Relaxed structures: I4/mmm Sr2TiO4(110) on P2/c MgWO4(010)

2 cells of Sr2TiO4(110) on 3 of MgWO4(010), with [1-1-1] along [10-1]; the film is strained by +1.9% and −2.5% in the plane and +0.3% along its normal. The learned potential PET-MAD placed the film on the substrate, for up to three pairs of terminations. DFT then relaxed up to 6 Å on each side of the interface, with the rest of the substrate held and the rest of the film rigid, and the same atoms of each slab alone.

The interface (24 Mg, 152 O, 28 Sr, 14 Ti and 24 W atoms), relaxed in r2SCAN+rVV10:
242
Lattice="4.6955 4.9075 0 -9.2785 4.9075 0 0 0 56" pbc="T T F"
O -1.191 2.796 7.338
O -8.081 4.578 7.334
O -3.423 4.578 7.334
O 1.235 4.578 7.334
O -5.811 7.704 7.338
O -1.153 7.704 7.338
Mg 0.003 1.234 7.883
Mg -4.618 6.141 7.883
Mg 0.04 6.141 7.883
W -6.967 3.686 8.396
W -2.309 3.686 8.396
W 2.349 3.686 8.396
O -3.346 2.193 8.918
O 1.312 2.193 8.918
O -5.925 5.181 8.916
O -1.267 5.181 8.916
O 3.391 5.181 8.916
O -3.309 7.1 8.918
O -1.287 2.739 10.1
O -7.979 4.63 10.096
O -3.321 4.63 10.096
O 1.337 4.63 10.096
O -5.907 7.646 10.1
O -1.249 7.646 10.1
W -2.319 1.23 10.567
W -6.94 6.137 10.567
W -2.282 6.137 10.567
Mg -4.63 3.682 11.359
Mg 0.028 3.682 11.359
Mg -4.592 8.589 11.359
O -3.512 1.978 11.668
O 1.146 1.978 11.668
O -5.753 5.383 11.669
O -1.095 5.383 11.669
O 3.563 5.383 11.669
O -3.474 6.886 11.668
O -1.104 2.936 13.028
O -8.155 4.426 13.028
O -3.497 4.426 13.028
O 1.161 4.426 13.028
O -5.725 7.843 13.028
O -1.067 7.843 13.028
Mg 0.009 1.227 13.306
Mg -4.611 6.134 13.306
Mg 0.047 6.134 13.306
W -6.959 3.681 14.138
W -2.301 3.681 14.138
W 2.357 3.681 14.138
O -3.327 2.136 14.565
O 1.331 2.136 14.565
O -5.933 5.225 14.565
O -1.275 5.225 14.565
O 3.383 5.225 14.565
O -3.289 7.044 14.565
O -1.294 2.771 15.776
O -7.966 4.59 15.776
O -3.308 4.59 15.776
O 1.35 4.59 15.776
O -5.915 7.679 15.776
O -1.256 7.679 15.776
W -2.32 1.227 16.203
W -6.94 6.134 16.203
W -2.282 6.134 16.203
Mg -4.63 3.681 17.035
Mg 0.028 3.681 17.035
Mg -4.592 8.588 17.035
O -3.516 1.972 17.312
O 1.142 1.972 17.312
O -5.744 5.389 17.312
O -1.085 5.389 17.312
O 3.573 5.389 17.312
O -3.479 6.88 17.312
O -1.104 2.936 18.68
O -8.155 4.426 18.68
O -3.497 4.426 18.68
O 1.161 4.426 18.68
O -5.725 7.843 18.68
O -1.067 7.843 18.68
Mg 0.009 1.227 18.957
Mg -4.611 6.134 18.957
Mg 0.047 6.134 18.957
W -6.959 3.681 19.789
W -2.301 3.681 19.789
W 2.357 3.681 19.789
O -3.327 2.136 20.216
O 1.331 2.136 20.216
O -5.933 5.225 20.216
O -1.275 5.225 20.216
O 3.383 5.225 20.216
O -3.289 7.044 20.216
O -1.294 2.771 21.427
O -7.966 4.59 21.427
O -3.308 4.59 21.427
O 1.35 4.59 21.427
O -5.915 7.679 21.427
O -1.256 7.679 21.427
W -2.32 1.227 21.854
W -6.94 6.134 21.854
W -2.282 6.134 21.854
Mg -4.63 3.681 22.686
Mg 0.028 3.681 22.686
Mg -4.592 8.588 22.686
O -3.516 1.972 22.963
O 1.142 1.972 22.963
O -5.744 5.389 22.963
O -1.085 5.389 22.963
O 3.573 5.389 22.963
O -3.479 6.88 22.963
O -8.146 4.414 24.338
O -3.464 4.449 24.344
O 1.169 4.435 24.308
O -5.722 7.848 24.341
O -1.085 2.954 24.361
O -1.076 7.839 24.353
Mg -0.006 1.208 24.602
Mg -4.626 6.134 24.638
Mg 0.061 6.148 24.628
W 2.314 3.653 25.434
W -2.266 3.725 25.458
W -2.289 8.558 25.455
O 1.316 2.115 25.836
O -3.295 2.183 25.853
O -5.941 5.176 25.905
O -1.246 5.244 25.918
O 3.395 5.211 25.887
O -3.296 7.042 25.913
O 1.393 4.529 27.033
O -5.908 7.589 27.038
O -8.013 4.561 27.113
O -3.332 4.667 27.074
O -1.238 7.643 27.129
O -1.29 2.829 27.196
W -2.283 1.241 27.473
W -6.943 6.082 27.524
W -2.288 6.144 27.605
Mg -4.563 3.681 28.213
Mg -4.758 8.568 28.263
Mg 0.26 3.806 28.445
O 1.066 6.678 28.483
O 1.173 1.976 28.617
O -5.851 5.311 28.699
O -1.209 5.27 28.735
O 3.455 5.418 28.716
O -3.356 7.037 28.725
O -3.74 3.661 29.976
O -5.631 8.15 30.031
O 0.927 4.155 30.455
Sr -0.235 6.435 30.882
Ti 2.855 4.595 30.973
Sr -7.22 6.435 30.988
Sr -1.554 3.122 31.183
O -0.338 0.779 31.322
O -6.146 4.056 31.337
Ti -4.321 4.695 31.315
Sr -3.568 7.868 31.283
O -2.549 5.621 31.48
O 1.849 6.117 32.253
O -5.059 6.212 32.321
O 2.961 3.642 32.552
O -3.881 3.645 32.703
Ti -3.25 2.21 33.817
O -1.37 3.091 33.765
Ti -5.551 7.193 33.842
Sr -0.383 0.579 33.861
Sr -6.083 4.006 33.942
Sr 0.926 4.002 33.937
O -7.344 6.394 33.922
O -3.733 8.061 33.868
Sr -2.621 5.459 33.969
O -0.328 6.364 33.983
O 2.098 5.94 35.172
O -4.926 5.952 35.176
O -3.737 3.486 35.299
O 3.199 3.507 35.264
O -0.245 0.663 36.609
Sr -1.518 3.027 36.61
O -6.171 3.914 36.609
O 0.816 3.914 36.609
Ti -4.353 4.743 36.609
Ti 2.634 4.743 36.609
O -2.537 5.57 36.609
Sr -7.189 6.46 36.61
Sr -0.202 6.46 36.61
Sr -3.81 7.935 36.61
O -3.781 3.515 37.985
O 3.206 3.515 37.985
O -4.928 5.969 37.986
O 2.059 5.969 37.986
Sr -0.372 0.574 39.364
Ti -3.208 2.29 39.363
O -1.391 3.116 39.362
Sr -6.044 4.007 39.363
Sr 0.943 4.007 39.363
Sr -2.664 5.481 39.364
O -7.317 6.368 39.362
O -0.33 6.368 39.362
Ti -5.499 7.197 39.363
O -3.682 8.024 39.362
O -3.782 3.515 40.739
O 3.205 3.515 40.739
O -4.927 5.969 40.739
O 2.06 5.969 40.739
O -0.245 0.663 42.116
Sr -1.518 3.027 42.118
O -6.171 3.914 42.116
O 0.816 3.914 42.116
Ti -4.353 4.743 42.116
Ti 2.634 4.743 42.116
O -2.537 5.57 42.116
Sr -7.189 6.46 42.117
Sr -0.202 6.46 42.117
Sr -3.81 7.935 42.118
O -3.761 3.496 43.435
O 3.226 3.496 43.435
O -4.919 5.951 43.535
O 2.068 5.951 43.535
Sr -0.384 0.579 44.827
Sr -6.044 4.027 44.841
Sr 0.943 4.027 44.841
Sr -2.676 5.487 44.827
Ti -3.195 2.262 44.892
O -1.387 3.133 44.889
O -7.348 6.398 44.868
O -0.361 6.398 44.868
Ti -5.487 7.17 44.892
O -3.679 8.04 44.889
O -3.872 3.658 46.074
O 3.115 3.658 46.074
O -5.019 6.137 46.362
O 1.968 6.137 46.362
Sr -7.251 6.402 47.549
Sr -0.264 6.402 47.549
O -0.377 0.739 47.609
Sr -1.432 3.013 47.57
O -6.157 4.098 47.639
O 0.831 4.098 47.639
Ti -4.252 4.523 47.629
Ti 2.735 4.523 47.629
O -2.668 5.646 47.609
Sr -3.723 7.92 47.57
O -3.649 3.224 48.686
O -5.94 8.132 48.686

The strained slab of I4/mmm Sr2TiO4(110) alone (56 O, 28 Sr and 14 Ti atoms), relaxed in r2SCAN+rVV10:
98
Lattice="4.6955 4.9075 0 -9.2785 4.9075 0 0 0 32" pbc="T T F"
O -3.653 3.251 6.687
O -5.944 8.159 6.687
O -6.159 4.106 7.749
O 0.828 4.106 7.749
Ti -4.255 4.545 7.746
Ti 2.732 4.545 7.746
O -0.368 0.75 7.782
Sr -1.439 3.037 7.801
O -2.659 5.658 7.782
Sr -7.257 6.426 7.818
Sr -0.27 6.426 7.818
Sr -3.73 7.944 7.801
O -5.016 6.152 8.995
O 1.971 6.152 8.995
O -3.87 3.671 9.294
O 3.117 3.671 9.294
Sr -0.379 0.595 10.54
Ti -3.195 2.276 10.472
O -1.384 3.145 10.471
Sr -6.051 4.036 10.527
Sr 0.936 4.036 10.527
Sr -2.67 5.503 10.54
O -7.349 6.41 10.49
O -0.362 6.41 10.49
Ti -5.487 7.184 10.472
O -3.676 8.053 10.471
O -4.919 5.967 11.831
O 2.068 5.967 11.831
O -3.761 3.51 11.924
O 3.225 3.51 11.924
O -0.244 0.675 13.246
Sr -1.517 3.04 13.248
O -6.17 3.927 13.246
O 0.817 3.927 13.246
Ti -4.352 4.756 13.246
Ti 2.635 4.756 13.246
O -2.535 5.583 13.246
Sr -7.188 6.473 13.247
Sr -0.201 6.473 13.247
Sr -3.809 7.948 13.248
O -3.78 3.528 14.623
O 3.207 3.528 14.623
O -4.927 5.982 14.623
O 2.061 5.982 14.623
Sr -0.371 0.586 16.002
Ti -3.207 2.302 16
O -1.39 3.129 16
Sr -6.043 4.019 16.001
Sr 0.944 4.019 16.001
Sr -2.663 5.494 16.002
O -7.316 6.381 16
O -0.329 6.381 16
Ti -5.498 7.21 16
O -3.681 8.037 16
O -3.781 3.528 17.377
O 3.206 3.528 17.377
O -4.926 5.982 17.376
O 2.061 5.982 17.376
O -0.244 0.675 18.754
Sr -1.517 3.04 18.755
O -6.17 3.927 18.753
O 0.817 3.927 18.753
Ti -4.352 4.756 18.754
Ti 2.635 4.756 18.754
O -2.535 5.583 18.754
Sr -7.188 6.473 18.755
Sr -0.201 6.473 18.755
Sr -3.809 7.948 18.755
O -3.76 3.509 20.072
O 3.227 3.508 20.072
O -4.918 5.964 20.172
O 2.069 5.964 20.172
Sr -0.383 0.592 21.465
Ti -3.194 2.275 21.53
O -1.386 3.146 21.526
Sr -6.043 4.04 21.479
Sr 0.944 4.04 21.479
Sr -2.675 5.5 21.465
O -7.347 6.411 21.505
O -0.36 6.411 21.505
Ti -5.485 7.182 21.53
O -3.678 8.053 21.526
O -3.871 3.671 22.712
O 3.116 3.671 22.712
O -5.018 6.15 23
O 1.969 6.15 23
O -0.376 0.752 24.246
Sr -1.431 3.025 24.208
O -2.667 5.659 24.246
Sr -7.25 6.415 24.186
Sr -0.263 6.415 24.186
Sr -3.722 7.933 24.208
O -6.155 4.111 24.277
O 0.832 4.111 24.277
Ti -4.251 4.536 24.266
Ti 2.736 4.536 24.266
O -3.648 3.237 25.324
O -5.939 8.145 25.324
